Relaxed structures from a DFT study of interstitial H at the Σ7 (321)[-111] symmetric tilt grain boundary in CsCl-type NiAl

They can include metastable forms and reference structures, such as a clean host or a free molecule. Learned potentials proposed many of the starting structures, and made any amorphous part.

A periodic cell (Al102HNi102), relaxed in r2SCAN with the first 30 atoms held:
205
Lattice="8.267 -6.1864 0 6.6136 6.1864 0 0 0 26.4882" pbc="T T T"
Ni 4.889 -1.065 0.619
Ni 9.85 -1.065 0.619
Al 2.415 -1.02 0.623
Al 7.375 -1.02 0.623
Al 12.336 -1.02 0.623
Ni 6.543 5.121 0.619
Al 7.396 -4.945 1.087
Al 4.09 1.241 1.087
Al 9.05 1.241 1.087
Ni 1.607 1.285 1.193
Ni 6.567 1.285 1.193
Ni 11.527 1.285 1.193
Al 2.444 1.019 24.663
Al 7.404 1.019 24.663
Al 12.364 1.019 24.663
Ni 3.351 -1.249 24.97
Al 5.839 -1.201 24.968
Ni 8.311 -1.249 24.97
Al 10.8 -1.201 24.968
Ni 13.272 -1.249 24.97
Al 7.493 4.985 24.968
Ni 8.145 -5.233 25.117
Ni 4.839 0.953 25.117
Ni 9.799 0.953 25.117
Ni 6.596 -3.211 26.038
Al 9.125 -3.242 26.006
Al 5.818 2.944 26.006
Al 10.779 2.944 26.006
Ni 3.29 2.975 26.038
Ni 8.25 2.975 26.038
Ni 6.43 -2.782 2.068
Ni 11.391 -2.783 2.068
Al 3.994 -2.744 2.137
Al 8.954 -2.745 2.135
Al 5.648 3.442 2.137
Ni 8.084 3.404 2.07
Al 0.766 -0.503 2.796
Ni 3.263 -0.47 2.774
Al 5.726 -0.503 2.796
Ni 8.223 -0.469 2.774
Al 10.687 -0.502 2.794
Ni 13.183 -0.469 2.774
Ni 8.143 -4.513 3.525
Ni 4.836 1.672 3.526
Ni 9.797 1.673 3.526
Al 2.368 1.672 3.554
Al 7.328 1.672 3.556
Al 12.288 1.673 3.554
Al 7.34 -2.288 4.314
Al 12.301 -2.288 4.314
Al 8.994 3.898 4.318
Ni 4.875 -2.295 4.36
Ni 9.834 -2.294 4.355
Ni 6.528 3.892 4.361
Ni 1.571 -0.081 5.07
Al 4.048 -0.082 5.09
Ni 6.531 -0.082 5.071
Al 9.009 -0.079 5.089
Ni 11.491 -0.08 5.065
Al 13.969 -0.08 5.088
Ni 6.524 -4.059 5.854
Al 8.999 -4.072 5.855
Ni 3.216 2.125 5.853
Al 5.693 2.113 5.858
Ni 8.176 2.127 5.86
Al 10.653 2.115 5.857
Ni 3.242 -1.867 6.609
Ni 8.202 -1.866 6.602
Al 5.715 -1.849 6.632
Al 10.673 -1.848 6.622
Ni 4.895 4.318 6.601
Al 7.368 4.339 6.631
Al 2.366 0.357 7.343
Al 7.327 0.357 7.345
Al 12.286 0.359 7.337
Ni 8.139 -5.838 7.396
Ni 4.834 0.343 7.397
Ni 9.794 0.347 7.396
Al 7.354 -3.619 8.141
Al 4.048 2.561 8.14
Al 9.008 2.563 8.146
Ni 4.873 -3.583 8.188
Ni 9.835 -3.582 8.181
Ni 6.528 2.602 8.188
Ni 6.608 -1.421 8.907
Ni 11.567 -1.426 8.884
Ni 8.262 4.763 8.903
Al 4.085 -1.39 8.965
Al 9.046 -1.388 8.956
Al 5.74 4.794 8.953
Al 8.964 -5.452 9.624
Al 5.655 0.732 9.629
Al 10.615 0.732 9.63
Ni 3.117 0.789 9.593
Ni 8.078 0.786 9.595
Ni 13.036 0.789 9.583
Ni 8.225 -3.144 10.403
Ni 4.916 3.03 10.405
Ni 9.879 3.032 10.414
Al 5.735 -3.043 10.485
Al 10.693 -3.049 10.478
Al 7.391 3.135 10.484
Al 12.391 -1.016 11.332
Al 2.51 -1.014 11.414
Al 7.473 -1.015 11.418
Al 7.375 -4.96 11.697
Al 4.073 1.205 11.722
Ni 6.564 1.248 11.72
Al 9.036 1.209 11.724
Ni 1.6 1.258 11.719
Ni 11.531 1.254 11.725
Ni 5.076 -0.948 11.914
Ni 10.033 -0.937 11.934
Ni 6.721 5.234 11.9
Ni 6.624 -2.976 12.797
Ni 11.583 -2.959 12.786
Al 4.086 -2.942 12.767
Al 9.054 -2.942 12.761
Al 5.735 3.221 12.761
Ni 8.263 3.22 12.796
H 14.178 -0.367 13.292
Ni 8.324 -5.132 13.868
Al 2.543 1.028 13.864
Al 7.5 1.02 13.865
Ni 5.028 1.056 13.866
Ni 9.979 1.068 13.872
Al 12.426 1.069 13.882
Al 5.839 -1.246 14.347
Al 10.798 -1.238 14.347
Ni 3.373 -1.274 14.449
Ni 8.319 -1.283 14.442
Al 7.536 4.905 14.395
Ni 13.296 -1.274 14.481
Ni 6.801 -3.404 15.328
Ni 3.495 2.788 15.317
Ni 8.456 2.763 15.334
Al 9.236 -3.437 15.39
Al 5.928 2.739 15.389
Al 10.882 2.754 15.398
Ni 1.696 0.471 16.016
Al 4.195 0.509 16.049
Ni 6.664 0.474 16.025
Ni 11.625 0.474 16.031
Al 9.158 0.498 16.052
Al 14.116 0.521 16.079
Al 2.594 -1.669 16.811
Ni 5.085 -1.664 16.785
Al 7.554 -1.667 16.808
Ni 10.047 -1.671 16.783
Al 12.51 -1.67 16.823
Ni 6.734 4.517 16.777
Al 5.883 -3.89 17.576
Ni 8.352 -3.879 17.619
Al 2.578 2.292 17.569
Ni 5.042 2.299 17.614
Al 7.535 2.293 17.575
Ni 10 2.298 17.618
Al 0.911 0.087 18.342
Ni 3.39 0.088 18.323
Al 5.871 0.087 18.343
Ni 8.347 0.088 18.325
Al 10.829 0.086 18.346
Ni 13.305 0.09 18.337
Al 4.223 -2.108 19.112
Ni 6.7 -2.118 19.11
Al 9.185 -2.106 19.114
Ni 11.658 -2.122 19.116
Al 5.877 4.078 19.113
Ni 8.353 4.067 19.11
Al 7.508 -4.33 19.889
Ni 9.979 -4.314 19.858
Al 4.201 1.854 19.887
Ni 6.671 1.872 19.861
Al 9.16 1.854 19.889
Ni 11.631 1.872 19.861
Al 2.591 -0.351 20.596
Al 7.551 -0.35 20.598
Al 12.51 -0.351 20.602
Ni 5.086 -0.342 20.65
Ni 6.738 5.846 20.648
Ni 10.044 -0.341 20.652
Al 5.87 -2.559 21.397
Ni 8.351 -2.595 21.443
Al 10.83 -2.559 21.399
Ni 5.044 3.589 21.441
Al 7.524 3.628 21.397
Ni 10.006 3.59 21.441
Ni 6.615 -4.758 22.163
Al 9.135 -4.791 22.217
Ni 3.308 1.427 22.162
Al 5.828 1.396 22.218
Ni 8.268 1.428 22.162
Al 10.788 1.396 22.219
Ni 1.838 -0.781 22.846
Ni 6.798 -0.78 22.846
Ni 11.759 -0.781 22.848
Al 4.26 -0.727 22.88
Al 9.22 -0.726 22.881
Al 5.914 5.46 22.88
Al 7.481 -3.128 23.732
Ni 4.996 -3.028 23.66
Ni 9.956 -3.029 23.661
Al 4.174 3.058 23.732
Al 9.135 3.059 23.732
Ni 6.65 3.158 23.66

A periodic cell (Al102HNi102), relaxed in r2SCAN with the first 30 atoms held:
205
Lattice="8.267 -6.1864 0 6.6136 6.1864 0 0 0 26.4882" pbc="T T T"
Ni 4.889 -1.065 0.619
Ni 9.85 -1.065 0.619
Al 2.415 -1.02 0.623
Al 7.375 -1.02 0.623
Al 12.336 -1.02 0.623
Ni 6.543 5.121 0.619
Al 7.396 -4.945 1.087
Al 4.09 1.241 1.087
Al 9.05 1.241 1.087
Ni 1.607 1.285 1.193
Ni 6.567 1.285 1.193
Ni 11.527 1.285 1.193
Al 2.444 1.019 24.663
Al 7.404 1.019 24.663
Al 12.364 1.019 24.663
Ni 3.351 -1.249 24.97
Al 5.839 -1.201 24.968
Ni 8.311 -1.249 24.97
Al 10.8 -1.201 24.968
Ni 13.272 -1.249 24.97
Al 7.493 4.985 24.968
Ni 8.145 -5.233 25.117
Ni 4.839 0.953 25.117
Ni 9.799 0.953 25.117
Ni 6.596 -3.211 26.038
Al 9.125 -3.242 26.006
Al 5.818 2.944 26.006
Al 10.779 2.944 26.006
Ni 3.29 2.975 26.038
Ni 8.25 2.975 26.038
Ni 6.431 -2.781 2.069
Ni 11.392 -2.781 2.069
Al 3.995 -2.744 2.136
Al 8.956 -2.744 2.136
Al 5.649 3.443 2.137
Ni 8.085 3.405 2.069
Al 0.767 -0.502 2.796
Ni 3.263 -0.469 2.775
Al 5.727 -0.501 2.796
Ni 8.224 -0.468 2.774
Al 10.688 -0.501 2.796
Ni 13.184 -0.469 2.775
Ni 8.144 -4.512 3.525
Ni 4.837 1.675 3.527
Ni 9.797 1.675 3.526
Al 2.369 1.674 3.555
Al 7.329 1.674 3.555
Al 12.289 1.674 3.554
Al 7.342 -2.285 4.315
Al 12.303 -2.285 4.317
Al 8.996 3.901 4.316
Ni 4.876 -2.292 4.359
Ni 9.837 -2.292 4.358
Ni 6.53 3.894 4.359
Ni 1.573 -0.079 5.069
Al 4.05 -0.078 5.09
Ni 6.533 -0.078 5.071
Al 9.01 -0.078 5.089
Ni 11.493 -0.078 5.07
Al 13.971 -0.078 5.089
Ni 6.524 -4.056 5.855
Al 9 -4.069 5.855
Ni 3.217 2.131 5.856
Al 5.694 2.118 5.858
Ni 8.178 2.13 5.855
Al 10.654 2.118 5.857
Ni 3.244 -1.863 6.605
Ni 8.204 -1.862 6.603
Al 5.717 -1.844 6.631
Al 10.678 -1.843 6.63
Ni 4.898 4.324 6.607
Al 7.37 4.342 6.63
Al 2.368 0.361 7.342
Al 7.328 0.362 7.343
Al 12.289 0.362 7.343
Ni 8.143 -5.837 7.397
Ni 4.834 0.352 7.398
Ni 9.796 0.351 7.396
Al 7.354 -3.617 8.138
Al 4.049 2.571 8.144
Al 9.009 2.569 8.142
Ni 4.874 -3.58 8.186
Ni 9.833 -3.58 8.177
Ni 6.529 2.609 8.185
Ni 6.61 -1.417 8.906
Ni 11.572 -1.415 8.904
Ni 8.263 4.768 8.903
Al 4.089 -1.385 8.961
Al 9.047 -1.385 8.959
Al 5.742 4.801 8.964
Al 8.968 -5.449 9.63
Al 5.66 0.741 9.628
Al 10.62 0.737 9.63
Ni 3.122 0.794 9.589
Ni 8.082 0.795 9.59
Ni 13.043 0.799 9.594
Ni 8.218 -3.154 10.398
Ni 4.914 3.041 10.415
Ni 9.877 3.038 10.405
Al 5.737 -3.044 10.48
Al 10.691 -3.043 10.467
Al 7.392 3.144 10.484
Al 2.511 -1.008 11.397
Al 7.471 -1.008 11.401
Al 12.436 -0.995 11.397
Al 7.387 -4.975 11.723
Al 4.082 1.204 11.717
Al 9.037 1.212 11.717
Ni 1.611 1.27 11.721
Ni 6.569 1.259 11.721
Ni 11.525 1.266 11.724
Ni 5.083 -0.942 11.897
Ni 10.04 -0.935 11.913
Ni 6.74 5.25 11.913
Al 9.022 -2.931 12.747
Ni 11.605 -2.942 12.742
Ni 6.607 -2.967 12.79
Al 4.093 -2.932 12.76
Al 5.765 3.248 12.762
Ni 8.283 3.221 12.795
Al 2.546 0.95 13.85
Ni 8.345 -5.122 13.866
Ni 5.041 1.047 13.861
Al 7.507 1.015 13.863
Al 12.467 1.033 13.863
Ni 9.984 1.091 13.862
H 10.847 -3.192 14.112
Al 5.834 -1.248 14.345
Al 10.791 -1.183 14.341
Ni 13.287 -1.265 14.443
Al 7.482 4.933 14.353
Ni 3.353 -1.303 14.462
Ni 8.32 -1.296 14.462
Ni 6.772 -3.411 15.333
Ni 8.447 2.774 15.324
Al 9.187 -3.457 15.418
Ni 3.498 2.749 15.36
Al 5.931 2.741 15.384
Al 10.881 2.745 15.391
Ni 1.706 0.467 16.024
Al 4.203 0.485 16.047
Ni 6.671 0.465 16.021
Al 9.157 0.503 16.048
Ni 11.627 0.481 16.023
Al 14.119 0.502 16.05
Al 2.589 -1.677 16.815
Ni 5.082 -1.678 16.784
Al 7.549 -1.674 16.815
Ni 10.044 -1.672 16.772
Al 12.513 -1.665 16.806
Ni 6.739 4.512 16.781
Al 5.876 -3.898 17.58
Ni 8.334 -3.895 17.633
Al 2.563 2.286 17.585
Ni 5.031 2.296 17.601
Al 7.531 2.288 17.572
Ni 9.997 2.293 17.617
Al 0.909 0.08 18.343
Ni 3.386 0.081 18.322
Al 5.868 0.084 18.339
Ni 8.346 0.086 18.323
Al 10.829 0.08 18.34
Ni 13.307 0.085 18.326
Al 4.221 -2.114 19.113
Ni 6.696 -2.124 19.111
Al 9.182 -2.111 19.111
Ni 11.657 -2.121 19.107
Al 5.873 4.071 19.108
Ni 8.35 4.06 19.111
Al 7.501 -4.337 19.895
Ni 9.972 -4.319 19.867
Al 9.156 1.85 19.888
Al 4.197 1.851 19.883
Ni 6.668 1.868 19.86
Ni 11.625 1.866 19.864
Al 2.589 -0.354 20.596
Al 7.549 -0.354 20.596
Al 12.509 -0.355 20.597
Ni 5.083 -0.343 20.646
Ni 10.042 -0.343 20.648
Ni 6.736 5.84 20.649
Al 5.867 -2.561 21.397
Ni 8.35 -2.599 21.442
Al 10.828 -2.561 21.395
Ni 5.043 3.587 21.438
Al 7.521 3.623 21.397
Ni 10.002 3.587 21.44
Ni 6.611 -4.762 22.165
Al 9.132 -4.794 22.221
Ni 3.305 1.426 22.16
Al 5.826 1.393 22.217
Ni 8.266 1.424 22.164
Al 10.785 1.393 22.22
Ni 1.837 -0.784 22.845
Ni 6.798 -0.783 22.846
Ni 11.757 -0.784 22.846
Al 4.259 -0.728 22.878
Al 9.219 -0.73 22.879
Al 5.912 5.456 22.879
Al 7.48 -3.128 23.732
Ni 4.995 -3.029 23.66
Ni 9.956 -3.029 23.66
Al 4.174 3.057 23.73
Al 9.134 3.058 23.732
Ni 6.649 3.156 23.66

A periodic cell (Al102HNi102), relaxed in r2SCAN with the first 30 atoms held:
205
Lattice="8.267 -6.1864 0 6.6136 6.1864 0 0 0 26.4882" pbc="T T T"
Ni 4.889 -1.065 0.619
Ni 9.85 -1.065 0.619
Al 2.415 -1.02 0.623
Al 7.375 -1.02 0.623
Al 12.336 -1.02 0.623
Ni 6.543 5.121 0.619
Al 7.396 -4.945 1.087
Al 4.09 1.241 1.087
Al 9.05 1.241 1.087
Ni 1.607 1.285 1.193
Ni 6.567 1.285 1.193
Ni 11.527 1.285 1.193
Al 2.444 1.019 24.663
Al 7.404 1.019 24.663
Al 12.364 1.019 24.663
Ni 3.351 -1.249 24.97
Al 5.839 -1.201 24.968
Ni 8.311 -1.249 24.97
Al 10.8 -1.201 24.968
Ni 13.272 -1.249 24.97
Al 7.493 4.985 24.968
Ni 8.145 -5.233 25.117
Ni 4.839 0.953 25.117
Ni 9.799 0.953 25.117
Ni 6.596 -3.211 26.038
Al 9.125 -3.242 26.006
Al 5.818 2.944 26.006
Al 10.779 2.944 26.006
Ni 3.29 2.975 26.038
Ni 8.25 2.975 26.038
Ni 6.433 -2.785 2.063
Ni 11.391 -2.783 2.066
Al 3.996 -2.748 2.137
Al 8.956 -2.747 2.131
Al 5.652 3.439 2.136
Ni 8.087 3.403 2.073
Al 0.77 -0.509 2.795
Ni 3.266 -0.478 2.776
Al 5.729 -0.508 2.795
Ni 8.225 -0.473 2.775
Al 10.689 -0.503 2.793
Ni 13.185 -0.471 2.768
Ni 8.149 -4.519 3.517
Al 2.373 1.666 3.549
Ni 4.839 1.666 3.521
Ni 9.802 1.67 3.529
Al 7.334 1.666 3.556
Al 12.293 1.669 3.55
Al 7.347 -2.296 4.31
Ni 9.84 -2.298 4.346
Al 12.306 -2.294 4.307
Al 9.003 3.891 4.324
Ni 4.887 -2.305 4.358
Ni 6.536 3.882 4.361
Ni 1.579 -0.088 5.068
Al 4.056 -0.094 5.09
Ni 6.541 -0.099 5.069
Al 9.017 -0.086 5.088
Ni 11.498 -0.084 5.065
Al 13.973 -0.089 5.072
Ni 6.532 -4.066 5.848
Al 9.011 -4.075 5.841
Ni 3.226 2.115 5.847
Al 5.699 2.096 5.843
Ni 8.187 2.115 5.862
Al 10.663 2.112 5.864
Ni 3.242 -1.866 6.623
Al 5.72 -1.864 6.637
Ni 8.211 -1.881 6.596
Al 10.683 -1.856 6.608
Ni 4.907 4.307 6.587
Al 7.383 4.33 6.631
Ni 8.147 -5.832 7.346
Al 2.378 0.347 7.343
Al 7.341 0.332 7.341
Al 12.301 0.351 7.341
Ni 4.848 0.329 7.397
Ni 9.812 0.336 7.397
Al 7.361 -3.632 8.142
Al 4.061 2.547 8.135
Al 9.025 2.549 8.146
Ni 6.535 2.556 8.143
Ni 4.891 -3.597 8.205
Ni 9.851 -3.584 8.165
Ni 6.616 -1.438 8.916
Ni 11.566 -1.446 8.86
Al 5.755 4.768 8.89
Ni 8.272 4.754 8.941
Al 4.1 -1.399 8.978
Al 9.057 -1.408 8.953
Al 8.977 -5.417 9.563
Al 5.669 0.722 9.636
Ni 8.096 0.746 9.597
Al 10.635 0.712 9.637
Ni 13.073 0.735 9.611
Ni 3.135 0.786 9.595
Ni 8.235 -3.152 10.418
Ni 4.947 3.045 10.404
Al 7.433 3.018 10.412
Ni 9.909 3.016 10.42
Al 5.759 -3.068 10.495
Al 10.704 -3.067 10.484
Ni 6.654 5.173 11.158
Al 12.367 -1.021 11.307
Al 2.506 -1.029 11.432
Al 7.484 -1.02 11.439
Al 7.4 -5.001 11.73
Ni 1.572 1.208 11.705
Al 4.073 1.216 11.722
Al 9.047 1.203 11.733
Ni 11.544 1.244 11.741
Ni 6.559 1.255 11.741
Ni 5.078 -0.949 11.881
Ni 10.032 -0.948 11.959
Al 5.785 3.342 12.717
Ni 6.636 -2.986 12.808
Al 9.079 -2.966 12.766
Al 4.089 -2.946 12.764
Ni 11.635 -2.937 12.801
Ni 8.243 3.244 12.773
H 14.12 -0.293 13.529
Ni 8.316 -5.093 13.913
Al 7.502 1.034 13.867
Al 2.532 1.056 13.863
Ni 5.023 1.099 13.859
Ni 9.988 1.059 13.882
Al 12.434 1.063 13.899
Al 5.825 -1.224 14.328
Ni 3.343 -1.267 14.406
Ni 8.315 -1.277 14.423
Al 10.8 -1.236 14.364
Al 7.511 4.936 14.393
Ni 13.292 -1.259 14.555
Ni 6.782 -3.38 15.346
Ni 3.482 2.801 15.334
Ni 8.451 2.78 15.312
Al 9.226 -3.408 15.409
Al 5.919 2.765 15.371
Al 10.874 2.765 15.393
Ni 1.684 0.494 16.021
Al 4.182 0.518 16.033
Ni 6.649 0.497 16.017
Ni 11.617 0.488 16.05
Al 9.148 0.512 16.052
Al 14.105 0.55 16.119
Al 2.582 -1.655 16.798
Ni 5.076 -1.65 16.774
Ni 10.033 -1.653 16.802
Al 7.543 -1.643 16.808
Ni 6.723 4.532 16.788
Al 12.495 -1.66 16.854
Al 5.87 -3.87 17.587
Ni 8.342 -3.852 17.637
Al 2.571 2.305 17.579
Ni 5.037 2.306 17.611
Al 7.529 2.308 17.565
Ni 9.994 2.311 17.614
Al 0.906 0.102 18.348
Ni 3.385 0.096 18.313
Al 5.863 0.096 18.339
Ni 8.336 0.105 18.326
Al 10.818 0.101 18.358
Ni 13.292 0.108 18.359
Al 4.217 -2.097 19.109
Ni 6.697 -2.104 19.118
Al 9.178 -2.089 19.126
Ni 11.651 -2.111 19.131
Al 5.871 4.087 19.118
Ni 8.345 4.079 19.102
Al 7.503 -4.317 19.9
Ni 9.974 -4.301 19.865
Al 4.196 1.86 19.886
Ni 6.667 1.88 19.856
Al 9.155 1.868 19.887
Ni 11.627 1.884 19.87
Al 2.587 -0.343 20.593
Ni 5.082 -0.335 20.649
Al 7.546 -0.338 20.601
Al 12.504 -0.342 20.613
Ni 10.038 -0.328 20.662
Ni 6.734 5.857 20.652
Al 10.826 -2.551 21.407
Al 5.866 -2.549 21.401
Ni 5.041 3.595 21.441
Al 7.521 3.636 21.394
Ni 10.003 3.598 21.441
Ni 8.348 -2.584 21.451
Ni 6.612 -4.751 22.169
Al 9.132 -4.785 22.221
Ni 3.304 1.432 22.16
Al 5.825 1.401 22.216
Ni 8.266 1.436 22.161
Al 10.785 1.404 22.223
Ni 1.837 -0.776 22.845
Ni 6.796 -0.772 22.848
Ni 11.757 -0.774 22.854
Al 4.258 -0.72 22.881
Al 9.218 -0.717 22.887
Al 5.913 5.465 22.882
Al 7.479 -3.125 23.736
Ni 4.994 -3.025 23.662
Ni 9.954 -3.027 23.664
Al 4.173 3.06 23.732
Al 9.132 3.063 23.732
Ni 6.648 3.16 23.658

A periodic cell (Al102HNi102), relaxed in r2SCAN with the first 30 atoms held:
205
Lattice="8.267 -6.1864 0 6.6136 6.1864 0 0 0 26.4882" pbc="T T T"
Ni 4.889 -1.065 0.619
Ni 9.85 -1.065 0.619
Al 2.415 -1.02 0.623
Al 7.375 -1.02 0.623
Al 12.336 -1.02 0.623
Ni 6.543 5.121 0.619
Al 7.396 -4.945 1.087
Al 4.09 1.241 1.087
Al 9.05 1.241 1.087
Ni 1.607 1.285 1.193
Ni 6.567 1.285 1.193
Ni 11.527 1.285 1.193
Al 2.444 1.019 24.663
Al 7.404 1.019 24.663
Al 12.364 1.019 24.663
Ni 3.351 -1.249 24.97
Al 5.839 -1.201 24.968
Ni 8.311 -1.249 24.97
Al 10.8 -1.201 24.968
Ni 13.272 -1.249 24.97
Al 7.493 4.985 24.968
Ni 8.145 -5.233 25.117
Ni 4.839 0.953 25.117
Ni 9.799 0.953 25.117
Ni 6.596 -3.211 26.038
Al 9.125 -3.242 26.006
Al 5.818 2.944 26.006
Al 10.779 2.944 26.006
Ni 3.29 2.975 26.038
Ni 8.25 2.975 26.038
Ni 6.432 -2.781 2.069
Ni 11.389 -2.782 2.065
Al 3.995 -2.743 2.138
Al 8.954 -2.743 2.135
Al 5.648 3.442 2.134
Ni 8.084 3.406 2.07
Al 0.768 -0.5 2.795
Ni 3.264 -0.467 2.774
Al 5.727 -0.502 2.797
Ni 8.223 -0.468 2.774
Al 10.688 -0.5 2.794
Ni 13.184 -0.466 2.771
Ni 8.144 -4.51 3.524
Ni 4.838 1.673 3.525
Ni 9.798 1.675 3.528
Al 2.37 1.675 3.552
Al 7.33 1.675 3.554
Al 12.289 1.676 3.556
Al 7.342 -2.284 4.316
Al 12.3 -2.285 4.305
Al 8.996 3.903 4.317
Ni 4.875 -2.29 4.365
Ni 9.836 -2.29 4.355
Ni 6.528 3.895 4.353
Ni 1.573 -0.072 5.068
Al 4.051 -0.077 5.092
Ni 6.535 -0.077 5.072
Al 9.011 -0.077 5.089
Ni 11.492 -0.079 5.067
Al 13.971 -0.074 5.084
Ni 6.528 -4.052 5.858
Al 9.006 -4.061 5.854
Ni 3.221 2.134 5.851
Al 5.697 2.118 5.857
Ni 8.178 2.128 5.855
Al 10.656 2.118 5.858
Ni 3.245 -1.864 6.613
Ni 8.205 -1.859 6.604
Al 5.718 -1.839 6.635
Al 10.676 -1.844 6.631
Ni 4.888 4.32 6.577
Al 7.371 4.342 6.615
Al 2.373 0.366 7.34
Al 7.329 0.363 7.347
Al 12.286 0.364 7.336
Ni 8.15 -5.818 7.383
Ni 9.796 0.347 7.398
Ni 4.839 0.358 7.403
Al 7.358 -3.609 8.143
Al 4.049 2.572 8.144
Al 9.015 2.563 8.143
Ni 4.879 -3.577 8.188
Ni 9.839 -3.576 8.191
Ni 6.536 2.614 8.193
Ni 6.61 -1.413 8.912
Ni 11.572 -1.413 8.912
Al 5.727 4.808 8.874
Ni 8.263 4.76 8.875
Al 4.089 -1.381 8.965
Al 9.048 -1.387 8.964
Al 8.962 -5.456 9.626
Al 5.658 0.746 9.633
Al 10.616 0.744 9.631
Ni 3.115 0.787 9.594
Ni 8.084 0.781 9.598
Ni 13.034 0.804 9.581
Ni 8.223 -3.149 10.411
Ni 4.93 3.075 10.416
Ni 9.891 3.05 10.417
Al 5.744 -3.042 10.483
Al 10.697 -3.038 10.491
Al 7.432 3.126 10.477
H 5.857 4.356 11.041
Al 2.489 -1.005 11.404
Al 7.469 -1.007 11.427
Al 12.367 -0.976 11.447
Al 7.381 -4.978 11.716
Al 4.075 1.221 11.721
Al 9.037 1.219 11.726
Ni 1.603 1.263 11.72
Ni 6.563 1.27 11.723
Ni 11.522 1.274 11.726
Ni 5.068 -0.94 11.874
Ni 10.005 -0.934 11.95
Ni 6.746 5.278 12.098
Ni 6.615 -2.972 12.796
Ni 11.579 -2.963 12.801
Al 4.09 -2.927 12.769
Al 9.045 -2.95 12.769
Al 5.748 3.212 12.822
Ni 8.274 3.219 12.816
Ni 8.332 -5.118 13.877
Al 2.535 1.008 13.864
Ni 5.022 1.049 13.874
Al 7.5 1.018 13.869
Al 12.464 1.012 13.865
Ni 9.987 1.069 13.87
Al 5.827 -1.247 14.34
Ni 8.307 -1.29 14.441
Ni 13.269 -1.297 14.449
Al 10.786 -1.246 14.358
Al 7.489 4.927 14.42
Ni 3.354 -1.289 14.465
Ni 6.796 -3.415 15.321
Ni 3.487 2.77 15.325
Ni 8.449 2.763 15.341
Al 9.232 -3.445 15.391
Al 5.919 2.727 15.419
Al 10.884 2.74 15.389
Ni 1.706 0.478 16.038
Ni 6.663 0.461 16.026
Al 9.155 0.493 16.049
Ni 11.623 0.469 16.024
Al 4.195 0.496 16.055
Al 14.115 0.496 16.053
Al 2.59 -1.676 16.817
Ni 5.085 -1.68 16.781
Al 7.55 -1.678 16.806
Ni 10.04 -1.679 16.786
Al 12.507 -1.677 16.811
Ni 6.732 4.505 16.803
Al 5.883 -3.902 17.571
Ni 8.348 -3.895 17.616
Al 2.574 2.288 17.577
Ni 5.035 2.291 17.629
Al 7.535 2.28 17.582
Ni 10.002 2.29 17.616
Al 0.908 0.08 18.349
Ni 3.385 0.084 18.328
Al 5.869 0.077 18.343
Ni 8.346 0.077 18.324
Al 10.829 0.078 18.342
Ni 13.305 0.081 18.326
Al 4.222 -2.115 19.112
Ni 6.697 -2.129 19.108
Al 9.181 -2.116 19.114
Ni 11.657 -2.127 19.113
Al 5.873 4.071 19.121
Ni 8.35 4.06 19.114
Al 7.505 -4.338 19.888
Ni 9.975 -4.319 19.866
Al 4.197 1.848 19.895
Al 9.159 1.846 19.888
Ni 6.668 1.863 19.866
Ni 11.629 1.866 19.858
Al 2.589 -0.356 20.6
Al 7.55 -0.358 20.597
Al 12.509 -0.356 20.599
Ni 5.083 -0.346 20.649
Ni 10.045 -0.347 20.65
Ni 6.737 5.842 20.654
Al 5.868 -2.564 21.395
Ni 8.35 -2.602 21.441
Al 10.829 -2.563 21.4
Ni 5.043 3.586 21.444
Al 7.522 3.623 21.399
Ni 10.003 3.585 21.439
Ni 6.613 -4.763 22.163
Al 9.133 -4.795 22.222
Ni 3.306 1.423 22.167
Al 5.826 1.39 22.222
Ni 8.266 1.423 22.163
Al 10.787 1.392 22.218
Ni 1.838 -0.784 22.847
Ni 6.798 -0.786 22.845
Ni 11.758 -0.783 22.846
Al 4.259 -0.732 22.879
Al 9.219 -0.731 22.879
Al 5.912 5.457 22.881
Al 7.48 -3.129 23.732
Ni 4.996 -3.031 23.66
Ni 9.955 -3.03 23.662
Al 4.174 3.058 23.733
Al 9.134 3.057 23.732
Ni 6.649 3.156 23.662
